Relaxed structures from a DFT study of the asymmetric 61.9° grain boundary (1 -5 5)/(-7 -1 1) (Σ17) in fluorite CoSi2

They can include metastable forms and reference structures, such as a clean host or a free molecule. Learned potentials proposed many of the starting structures, and made any amorphous part.

A form of the boundary (82 Co and 164 Si atoms), relaxed in r2SCAN:
246
Lattice="7.5173 0 0.0044 1.8793 13.4211 0.0052 -1.8487 1.5959 30.7645" pbc="T T T"
Co 0 0 0
Co 3.759 0 0
Si 1.876 1.294 0.263
Si 5.641 1.294 0.264
Si 1.884 3.944 0.633
Si 5.637 3.948 0.643
Co 3.756 5.333 0.776
Co 7.522 5.313 0.783
Si 5.642 6.648 1.019
Si 1.876 6.656 1.014
Si 1.88 9.21 1.242
Si 5.64 9.198 1.236
Co 3.769 10.535 1.369
Co 7.513 10.546 1.389
Si 1.885 11.844 1.617
Si 5.641 11.842 1.625
Si 0.008 0.986 2.107
Si 3.765 0.969 2.134
Co 1.898 2.278 2.316
Co 5.632 2.272 2.318
Si 3.762 3.649 2.378
Si 7.52 3.631 2.396
Si 3.758 6.403 2.784
Si 7.519 6.404 2.788
Co 1.877 7.822 3.187
Co 5.639 7.823 3.179
Si 3.752 9.144 3.164
Si 7.518 9.145 3.17
Si 3.76 11.677 3.255
Si 7.527 11.688 3.283
Co 1.906 12.827 3.841
Si 1.917 0.795 4.049
Si 5.631 0.772 4.046
Co 5.624 12.723 4.096
Si 1.872 3.392 4.283
Si 5.645 3.358 4.293
Co 3.766 4.676 4.392
Co 7.507 4.695 4.409
Si 1.88 5.945 4.491
Si 5.632 5.946 4.483
Si 1.86 9.379 4.893
Si 5.636 9.356 4.878
Co 3.755 10.664 5.178
Co 7.483 10.682 5.208
Si 0.084 0.598 5.789
Si 3.667 0.613 6.028
Si 3.785 3.219 6.095
Si 7.477 3.287 6.147
Si 3.76 6.213 6.112
Si 7.518 6.221 6.143
Co 1.886 7.511 6.076
Co 5.631 7.501 6.071
Co 5.65 1.815 6.166
Co 1.834 1.964 6.177
Si 5.576 11.564 6.306
Si 3.759 8.774 6.509
Si 7.51 8.778 6.537
Si 1.943 11.583 6.462
Si 7.71 13.165 7.216
Co 7.49 10.988 7.746
Co 3.798 10.916 7.755
Si 5.629 3.266 7.935
Si 1.921 3.376 7.871
Si 3.797 5.039 8.078
Si 1.886 0.964 8.208
Si 7.512 5.106 8.186
Co 5.523 12.906 8.245
Si 1.875 7.102 8.294
Si 5.68 7.102 8.289
Co 5.635 1.222 8.764
Si 7.52 8.864 8.934
Si 3.762 8.978 8.91
Si 1.86 10.679 9.122
Si 5.663 10.627 9.176
Co 1.919 4.973 9.367
Co 5.627 5.007 9.38
Si 3.7 12.295 9.584
Si 7.583 12.483 9.619
Co 3.76 6.761 9.783
Si 0.012 0.899 9.908
Si 3.867 0.989 10.052
Co 1.907 8.543 10.117
Co 5.616 8.525 10.133
Si 1.922 2.803 10.352
Si 5.664 2.827 10.405
Si 3.784 4.579 10.785
Si 0.016 4.652 10.757
Co 5.634 12.244 10.796
Co 1.911 12.218 10.874
Si 1.822 6.474 11.166
Si 5.729 6.47 11.18
Si 7.527 8.307 11.492
Si 3.764 8.39 11.547
Co 0.065 2.506 11.571
Co 3.752 2.515 11.65
Si 1.896 10.144 11.84
Si 5.646 10.159 11.831
Si 3.782 11.991 12.216
Si 7.524 11.996 12.195
Co 3.774 6.229 12.344
Co 7.539 6.185 12.449
Si 1.905 13.82 12.562
Si 5.657 13.807 12.577
Si 5.676 2.244 12.94
Si 1.89 2.25 12.977
Co 7.526 9.897 13.119
Co 3.779 9.916 13.171
Si 0.036 4.063 13.327
Si 3.779 4.105 13.341
Si 1.917 5.939 13.726
Si 5.637 5.933 13.718
Co 3.781 13.569 13.881
Co 7.539 13.567 13.868
Si 3.781 7.789 14.08
Si 7.543 7.79 14.091
Si 1.885 9.636 14.447
Si 5.662 9.62 14.449
Co 1.907 3.83 14.643
Co 5.666 3.821 14.611
Si 3.774 11.48 14.839
Si 7.546 11.465 14.821
Si 1.893 13.311 15.193
Si 5.666 13.306 15.194
Co 1.913 7.522 15.385
Co 5.653 7.505 15.38
Si 1.899 1.72 15.571
Si 5.672 1.715 15.572
Si 3.792 3.547 15.926
Si 0.019 3.561 15.944
Co 5.659 11.196 16.122
Co 1.9 11.206 16.154
Si 1.904 5.406 16.316
Si 5.681 5.39 16.318
Si 0.022 7.236 16.674
Si 3.785 7.237 16.685
Co 0.027 1.459 16.897
Co 3.785 1.458 16.884
Si 1.929 9.093 17.047
Si 5.649 9.088 17.04
Si 3.787 10.922 17.424
Si 7.53 10.963 17.438
Co 0.04 5.129 17.646
Co 3.787 5.11 17.594
Si 1.89 12.782 17.825
Si 5.676 12.777 17.788
Si 1.909 1.22 18.189
Si 5.661 1.207 18.203
Co 0.027 8.841 18.316
Co 3.792 8.797 18.421
Si 3.783 3.035 18.549
Si 0.042 3.03 18.57
Si 1.92 4.868 18.934
Si 5.67 4.882 18.925
Co 3.814 12.512 19.115
Si 3.802 6.636 19.218
Co 7.501 12.52 19.194
Si 0.039 6.719 19.273
Si 1.837 8.556 19.585
Si 5.744 8.552 19.599
Co 5.655 2.808 19.891
Co 1.932 2.782 19.969
Si 3.782 10.447 19.98
Si 7.55 10.374 20.008
Si 1.902 12.2 20.36
Si 5.644 12.223 20.413
Co 1.95 6.501 20.633
Co 5.658 6.483 20.648
Si 3.699 14.037 20.714
Si 7.554 14.127 20.857
Co 3.806 8.265 20.982
Si -0.017 2.544 21.146
Si 3.865 2.731 21.181
Co 1.939 10.019 21.385
Co 5.647 10.054 21.398
Si 5.705 4.347 21.643
Si 1.902 4.399 21.589
Si 0.046 6.162 21.831
Si 3.804 6.048 21.855
Co 1.931 13.805 22.001
Co 2.043 2.12 22.52
Si 1.885 7.924 22.476
Si 5.691 7.924 22.472
Si 0.054 9.92 22.579
Si 5.68 14.062 22.557
Si 3.769 9.988 22.687
Si 1.936 11.761 22.83
Si 5.645 11.65 22.894
Co 0.075 4.038 23.019
Co 3.767 4.11 23.01
Si -0.144 1.861 23.549
Si 0.056 6.248 24.228
Si 5.623 3.444 24.303
Si 3.806 6.252 24.256
Si 1.99 3.462 24.459
Si 0.048 8.805 24.622
Si 0.089 11.739 24.619
Co 5.731 13.062 24.588
Co 1.916 13.211 24.6
Co 1.935 7.525 24.695
Co 5.68 7.516 24.689
Si 3.806 8.814 24.653
Si 3.78 11.807 24.67
Si 3.899 14.413 24.737
Si 7.481 14.429 24.976
Co 0.082 4.345 25.557
Co 3.811 4.363 25.587
Si 5.706 5.648 25.872
Si 1.93 5.671 25.887
Si 1.934 9.08 26.282
Si 5.686 9.082 26.274
Co 0.059 10.331 26.356
Co 3.8 10.35 26.373
Si 5.693 11.635 26.482
Si 1.921 11.668 26.472
Co 1.941 2.304 26.669
Si 5.649 14.232 26.716
Si 1.935 14.254 26.719
Co 5.66 2.199 26.924
Si 0.039 3.338 27.482
Si 3.805 3.349 27.51
Si 0.048 5.881 27.595
Si 3.813 5.882 27.602
Co 1.927 7.203 27.586
Co 5.688 7.204 27.578
Si 0.046 8.623 27.977
Si 3.807 8.623 27.981
Si 0.045 11.396 28.37
Si 3.804 11.378 28.387
Co 5.668 12.748 28.449
Co 1.934 12.754 28.448
Si 3.801 14.057 28.631
Si 0.04 14.041 28.654
Si 1.924 3.184 29.14
Si 5.681 3.182 29.148
Co 0.053 4.481 29.377
Co 3.796 4.491 29.396
Si 1.926 5.828 29.529
Si 5.686 5.816 29.523
Si 1.924 8.378 29.746
Si 5.69 8.371 29.751
Co 0.044 9.713 29.982
Co 3.809 9.694 29.989
Si 1.929 11.078 30.122
Si 5.681 11.082 30.132
Si 1.924 13.732 30.501
Si 5.69 13.732 30.502

A form of the boundary (78 Co and 156 Si atoms), relaxed in r2SCAN:
234
Lattice="7.5173 0 0.0002 1.8793 13.4211 0.0149 -3.7517 6.2706 29.3973" pbc="T T T"
Si 3.761 1.318 0.23
Si 7.52 1.317 0.231
Co 1.882 2.674 0.438
Co 5.641 2.671 0.444
Si 3.761 4.006 0.73
Si 7.518 4.006 0.73
Si 3.761 6.583 0.985
Si 7.519 6.584 0.985
Co 1.881 7.906 1
Co 5.639 7.907 1
Si 3.759 9.217 1.226
Si 7.518 9.216 1.23
Si 3.76 11.756 1.651
Si 7.519 11.756 1.651
Co 1.88 13.063 1.87
Co 5.64 13.063 1.87
Si 1.879 0.993 2.012
Si 5.638 0.993 2.023
Si 1.884 3.747 2.468
Si 5.643 3.737 2.472
Si 1.883 6.507 2.831
Si 5.641 6.509 2.832
Co 3.764 5.161 2.866
Co 7.52 5.163 2.867
Si 1.88 9.043 2.885
Si 5.641 9.043 2.886
Co 3.759 10.164 3.467
Co 7.518 10.169 3.47
Si 1.88 11.562 3.565
Si 5.639 11.562 3.565
Si 1.885 14.121 3.891
Si 5.639 14.122 3.892
Co 1.882 2.016 4.055
Co 5.641 1.998 4.08
Si 0.008 3.287 4.184
Si 3.755 3.286 4.184
Si 3.765 6.714 4.557
Si 7.524 6.718 4.557
Co 1.889 8.001 4.807
Co 5.643 7.998 4.808
Si 3.763 11.367 5.364
Si 7.519 11.38 5.372
Si 3.761 13.979 5.729
Si 1.883 3.57 5.816
Si 5.643 3.566 5.769
Co 0.007 4.877 5.751
Co 3.76 4.874 5.752
Co 1.89 12.606 5.791
Co 5.633 12.608 5.792
Si 7.521 13.956 5.78
Si 3.763 8.971 6.037
Si 7.518 8.974 6.022
Si 1.883 6.131 6.22
Si 5.641 6.126 6.223
Si 1.879 10.611 6.916
Si 5.644 10.607 6.915
Co 1.882 8.431 7.332
Co 5.639 8.421 7.339
Si 1.994 14.082 7.544
Si 5.53 14.082 7.546
Si 1.882 2.436 7.826
Si 5.641 2.692 7.868
Si -0.041 4.572 8.035
Si 3.805 4.574 8.037
Co 1.818 12.124 8.488
Co 5.704 12.122 8.487
Si 1.882 6.407 8.602
Si 5.641 6.384 8.606
Si 0.005 8.179 8.792
Si 3.758 8.187 8.794
Co 7.52 14.011 8.791
Co -0.003 2.398 9.036
Co 3.767 2.4 9.036
Si 1.884 9.932 9.282
Si 5.639 9.93 9.279
Si 3.762 11.842 9.649
Si 7.52 11.733 9.715
Co 0.01 6.063 9.793
Co 3.753 6.07 9.792
Si 1.974 13.7 10.136
Si 5.552 13.699 10.136
Si 3.762 15.55 10.442
Co 3.763 9.688 10.54
Si 7.52 15.606 10.486
Co 0.002 9.645 10.56
Si 0.01 3.969 10.783
Si 3.756 3.972 10.783
Si 1.883 5.806 11.161
Si 5.637 5.808 11.154
Co 7.522 13.452 11.289
Co 3.762 13.429 11.414
Si 0.002 7.587 11.541
Si 3.76 7.613 11.528
Si 1.886 9.452 11.892
Si 5.637 9.454 11.89
Co 1.884 3.695 12.074
Co 5.641 3.712 12.088
Si 0.004 11.294 12.237
Si 3.764 11.284 12.239
Si 1.856 13.146 12.664
Si 5.669 13.147 12.663
Co 1.884 7.364 12.841
Co 5.637 7.364 12.841
Si 3.763 15.021 13.044
Si 7.522 15.007 13.021
Si 0.005 3.427 13.387
Si 3.76 3.428 13.387
Co 1.876 11.041 13.55
Co 5.65 11.043 13.551
Si 1.883 5.256 13.767
Si 5.64 5.267 13.768
Si 0.005 7.104 14.144
Si 3.759 7.107 14.145
Co 1.876 14.734 14.316
Co 5.652 14.734 14.317
Si 1.884 8.946 14.524
Si 5.64 8.951 14.513
Si 0.005 10.774 14.878
Si 3.762 10.778 14.866
Co -0.006 4.991 15.074
Co 3.769 4.991 15.074
Si 1.887 12.617 15.246
Si 5.641 12.62 15.247
Si 0.006 14.457 15.622
Si 3.763 14.468 15.623
Co -0.004 8.681 15.839
Co 3.769 8.683 15.841
Si 1.886 16.296 16.003
Si 5.641 16.297 16.004
Si 1.882 4.703 16.347
Si -1.877 4.717 16.369
Co 0.008 12.361 16.549
Co 3.761 12.36 16.549
Si -0.023 6.577 16.727
Si 3.79 6.578 16.726
Si 1.882 8.441 17.152
Si 5.641 8.43 17.154
Co 0.004 16.013 17.303
Co 3.762 16.029 17.317
Si 0.009 10.27 17.501
Si 3.76 10.273 17.498
Si 5.644 12.137 17.85
Si 1.886 12.111 17.862
Co 1.883 6.295 17.977
Co -1.876 6.272 18.101
Si 0.009 13.916 18.236
Si 3.762 13.918 18.229
Si 1.89 15.752 18.608
Si 5.635 15.755 18.607
Co 5.644 10.079 18.831
Si -1.875 4.118 18.905
Si 1.884 4.174 18.949
Co 1.883 10.036 18.851
Si 0.094 6.025 19.255
Si 3.672 6.024 19.254
Co 1.892 13.654 19.598
Co 5.636 13.661 19.597
Si 1.884 7.882 19.741
Si -1.874 7.991 19.675
Si 0.007 9.794 20.111
Si 3.762 9.792 20.108
Co 1.879 17.324 20.354
Co 5.649 17.326 20.354
Co -1.875 5.713 20.6
Si 1.887 11.537 20.596
Si 5.641 11.545 20.598
Si 0.005 13.34 20.784
Si 3.764 13.317 20.789
Co -0.058 7.602 20.903
Co 3.828 7.601 20.902
Si 1.841 15.15 21.354
Si 5.686 15.152 21.355
Si 0.005 17.032 21.523
Si 3.764 17.288 21.565
Si 0.116 5.642 21.845
Si 3.651 5.642 21.847
Co 0.007 11.303 22.051
Co 3.764 11.293 22.059
Si 0.002 9.117 22.475
Si 3.766 9.113 22.475
Si 0.005 13.599 23.167
Si 3.763 13.593 23.171
Si -1.872 10.75 23.368
Si 1.883 10.753 23.354
Si -1.875 5.768 23.611
Co 0.013 7.116 23.598
Co 3.756 7.118 23.599
Co 1.886 14.85 23.638
Co 5.639 14.847 23.639
Si 0.003 16.158 23.621
Si 3.763 16.154 23.574
Si 1.885 5.745 23.661
Si -1.874 8.344 24.019
Si 1.883 8.357 24.026
Co 0.003 11.726 24.583
Co 3.756 11.723 24.583
Si -1.878 13.007 24.833
Si 1.881 13.01 24.834
Si 1.89 16.438 25.206
Si 5.637 16.437 25.206
Co 0.005 17.726 25.311
Co 3.764 17.708 25.336
Si 0.007 5.602 25.498
Si 3.76 5.603 25.499
Si 0.007 8.162 25.825
Si 3.765 8.162 25.825
Co -1.872 9.555 25.92
Co 1.886 9.56 25.924
Si 0.005 10.681 26.504
Si 3.766 10.681 26.505
Co -1.874 14.561 26.523
Co 1.881 14.563 26.524
Si 0.004 13.215 26.559
Si 3.763 13.217 26.56
Si 0.003 15.987 26.918
Si 3.762 15.977 26.923
Si 0.008 18.731 27.367
Si 3.766 18.731 27.378
Co 0.006 6.661 27.52
Co 3.766 6.661 27.52
Si -1.873 7.968 27.739
Si 1.886 7.968 27.74
Si -1.872 10.508 28.161
Si 1.887 10.507 28.164
Co 0.007 11.817 28.39
Co 3.765 11.818 28.391
Si -1.873 13.14 28.406
Si 1.885 13.141 28.406
Si -1.873 15.718 28.66
Si 1.885 15.718 28.66
Co 0.005 17.053 28.947
Co 3.764 17.05 28.952
Si -1.875 18.407 29.16
Si 1.885 18.407 29.16

A form of the boundary (88 Co and 176 Si atoms), relaxed in r2SCAN:
264
Lattice="7.5173 0 0.0031 1.8793 13.4211 0.0114 -3.7414 2.3298 32.9477" pbc="T T T"
Si 2.818 8.029 0.119
Si 6.577 8.033 0.132
Si 2.82 10.66 0.444
Si 6.579 10.659 0.446
Co 4.7 11.963 0.745
Co 8.457 11.965 0.745
Si 2.82 13.277 0.908
Si 6.578 13.278 0.907
Si 0.946 2.478 1.352
Si 4.703 2.476 1.354
Co 2.825 3.843 1.575
Co 6.583 3.837 1.578
Si 0.943 5.185 1.758
Si 4.704 5.186 1.758
Si 0.946 7.779 2.015
Si 4.705 7.783 2.013
Co 2.825 9.104 2.127
Co 6.585 9.116 2.149
Si 4.702 10.4 2.359
Si 8.465 10.402 2.358
Si 4.702 12.927 2.843
Si 8.466 12.927 2.845
Co 0.947 0.787 3.011
Co 4.704 0.784 3.014
Si 6.582 2.149 3.139
Si 2.826 2.152 3.136
Si 2.831 4.968 3.547
Si 6.584 4.96 3.546
Co 0.943 6.358 3.909
Co 4.714 6.371 3.906
Si 2.825 7.683 3.914
Si 6.588 7.693 3.918
Si 2.825 10.227 4
Si 6.586 10.247 4.023
Si 6.582 12.729 4.748
Co 4.679 11.255 4.819
Co 8.489 11.263 4.814
Si 2.826 12.753 4.766
Si 4.707 1.903 4.992
Si 0.95 1.953 4.964
Co 2.844 3.237 5.129
Co 6.57 3.233 5.133
Si 0.946 4.485 5.24
Si 4.709 4.498 5.234
Si 0.937 7.867 5.634
Si 4.72 7.875 5.631
Co 2.828 9.178 5.889
Co 6.588 9.255 5.941
Si 1.065 12.6 6.692
Si 4.591 12.599 6.693
Co 0.949 0.56 6.822
Si 2.871 1.811 6.841
Si 6.543 1.808 6.845
Co 0.946 6.028 6.836
Co 4.711 6.036 6.83
Si 2.831 4.747 6.886
Si 6.584 4.747 6.895
Co 6.585 13.76 6.863
Si 1.025 10.089 7.024
Si 4.63 10.089 7.025
Si 2.829 7.291 7.28
Si 6.586 7.312 7.283
Si 6.588 11.686 7.834
Co 2.827 9.43 8.503
Co 6.587 9.541 8.485
Si 0.95 1.831 8.605
Si 4.71 1.774 8.646
Si 2.828 12.771 8.72
Si 2.851 3.557 8.88
Si 6.567 3.551 8.88
Co 1.05 11.401 8.977
Co 4.608 11.4 8.977
Si 0.977 5.598 9.089
Si 4.678 5.614 9.083
Co 6.586 13.139 9.467
Si 2.83 7.395 9.672
Si 6.588 7.404 9.659
Si 0.928 9.125 9.883
Si 4.729 9.13 9.882
Co 0.952 3.431 10.072
Co 4.707 3.488 10.094
Si 2.828 10.726 10.356
Si 6.588 10.984 10.353
Si 0.856 12.931 10.762
Si 4.802 12.932 10.764
Co 0.942 7.068 10.863
Co 4.719 7.085 10.867
Si 0.953 1.33 11.097
Si 4.711 1.368 11.125
Si -0.932 3.198 11.477
Si 2.831 3.197 11.478
Co 0.969 10.77 11.537
Co 4.688 10.774 11.537
Si 0.95 4.983 11.841
Si 4.714 5.001 11.853
Si 2.831 6.839 12.209
Si 6.589 6.835 12.214
Co -0.896 1.057 12.336
Co 2.8 1.058 12.339
Si 0.952 8.669 12.552
Si 4.711 8.675 12.556
Si 2.828 10.515 12.944
Si 6.588 10.52 12.913
Co -0.924 4.731 13.135
Co 2.83 4.734 13.131
Si 0.957 12.347 13.29
Si 4.709 12.347 13.291
Si 2.829 14.213 13.714
Si 6.59 14.21 13.674
Co 6.591 8.436 13.846
Co 2.831 8.428 13.853
Si -0.918 2.622 14.06
Si 2.828 2.623 14.059
Si 0.953 4.479 14.443
Si 4.71 4.477 14.436
Co 2.831 12.093 14.591
Co 6.593 12.095 14.576
Si -0.924 6.326 14.801
Si 2.832 6.322 14.802
Si 4.712 8.148 15.159
Si 0.951 8.151 15.161
Co 4.714 2.358 15.347
Co 0.954 2.37 15.375
Si 2.834 9.991 15.546
Si 6.594 9.996 15.542
Si 0.948 11.839 15.91
Si 4.717 11.828 15.9
Co 0.953 6.057 16.114
Co 4.714 6.05 16.11
Si 2.83 13.674 16.28
Si 6.598 13.669 16.273
Si -0.93 2.108 16.674
Si 2.839 2.103 16.668
Co 0.954 9.727 16.838
Co 4.716 9.72 16.834
Si 0.952 3.949 17.047
Si 4.72 3.938 17.037
Si -0.925 5.781 17.406
Si 2.835 5.786 17.401
Co 0.954 13.419 17.601
Co 4.715 13.407 17.573
Si 0.956 7.629 17.788
Si 4.718 7.626 17.787
Si 2.836 9.455 18.145
Si 6.593 9.451 18.146
Co -0.924 3.683 18.372
Co 2.838 3.684 18.356
Si 0.959 11.3 18.511
Si 4.716 11.298 18.505
Si 2.84 13.154 18.888
Si 6.587 13.155 18.888
Co -0.922 7.341 19.102
Co 2.838 7.35 19.094
Si 2.84 1.565 19.233
Si -0.921 1.567 19.273
Si 0.96 3.43 19.656
Si 4.711 3.43 19.657
Co 2.839 11.043 19.817
Co 6.593 11.046 19.812
Si -0.919 5.257 20.034
Si 2.84 5.262 20.003
Si 0.958 7.102 20.391
Si 4.717 7.108 20.395
Co 2.868 14.72 20.608
Co 6.565 14.72 20.611
Si -0.92 8.942 20.734
Si 2.838 8.938 20.738
Si 0.955 10.776 21.095
Si 4.719 10.795 21.106
Co 0.98 5.003 21.411
Co 4.7 5.007 21.411
Si 2.837 12.58 21.469
Si 6.6 12.579 21.47
Si 0.958 14.409 21.822
Si 4.716 14.447 21.85
Co 0.95 8.692 22.08
Co 4.727 8.71 22.085
Si 0.867 2.845 22.184
Si 4.813 2.846 22.185
Si -0.919 4.793 22.594
Si 2.84 5.051 22.592
Co 0.961 12.29 22.853
Co 4.717 12.346 22.875
Si 0.939 6.647 23.066
Si 4.741 6.652 23.064
Si -0.919 8.373 23.288
Si 2.838 8.382 23.275
Co -0.918 2.638 23.48
Si 0.991 10.163 23.864
Si 4.691 10.179 23.859
Co 1.061 4.377 23.97
Co 4.619 4.376 23.971
Si -0.898 12.227 24.067
Si 2.817 12.22 24.068
Si 2.84 3.006 24.227
Si 4.719 13.946 24.342
Si 0.958 14.003 24.301
Co 2.842 6.347 24.445
Co -0.919 6.237 24.463
Si -0.919 4.091 25.114
Si -0.918 8.465 25.664
Si 2.84 8.486 25.667
Si 1.038 5.688 25.923
Si 4.644 5.688 25.923
Co -0.916 2.017 26.085
Co 0.958 9.741 26.118
Co 4.723 9.749 26.111
Si -0.916 11.03 26.052
Si 2.838 11.03 26.061
Si -0.874 13.969 26.103
Si 2.798 13.967 26.106
Co 4.719 15.217 26.125
Si 1.078 3.178 26.255
Si 4.603 3.177 26.256
Co -0.919 6.522 27.006
Co 2.841 6.599 27.059
Si 0.948 7.903 27.317
Si 4.731 7.91 27.313
Si 0.96 11.279 27.714
Si 4.723 11.292 27.707
Co -0.901 12.544 27.814
Co 2.824 12.54 27.819
Si 4.719 13.824 27.983
Si 0.962 13.875 27.955
Co -2.82 4.514 28.134
Co 0.99 4.522 28.129
Si -0.914 3.048 28.2
Si 2.842 3.024 28.181
Si -0.918 5.53 28.924
Si 2.844 5.55 28.947
Si -0.92 8.084 29.029
Si 2.843 8.094 29.033
Co 0.955 9.406 29.042
Co 4.726 9.419 29.038
Si -0.915 10.817 29.401
Si 2.838 10.81 29.401
Si -0.913 13.628 29.808
Si 2.843 13.625 29.811
Co 0.965 14.993 29.933
Co 4.722 14.99 29.936
Si -2.798 2.85 30.103
Si 0.966 2.85 30.105
Si -2.796 5.375 30.589
Si 0.966 5.377 30.588
Co -0.917 6.661 30.798
Co 2.844 6.673 30.82
Si 0.963 7.994 30.935
Si 4.723 7.998 30.933
Si 0.965 10.591 31.189
Si 4.726 10.592 31.189
Co -0.914 11.94 31.369
Co 2.844 11.934 31.372
Si 0.966 13.301 31.593
Si 4.723 13.299 31.596
Si -0.91 2.499 32.04
Si 2.849 2.5 32.039
Co -2.788 3.812 32.203
Co 0.969 3.814 32.203
Si -0.91 5.119 32.502
Si 2.849 5.117 32.504
Si -0.908 7.744 32.816
Si 2.851 7.748 32.828
Co -2.802 9.04 32.948
Co 0.957 9.04 32.948
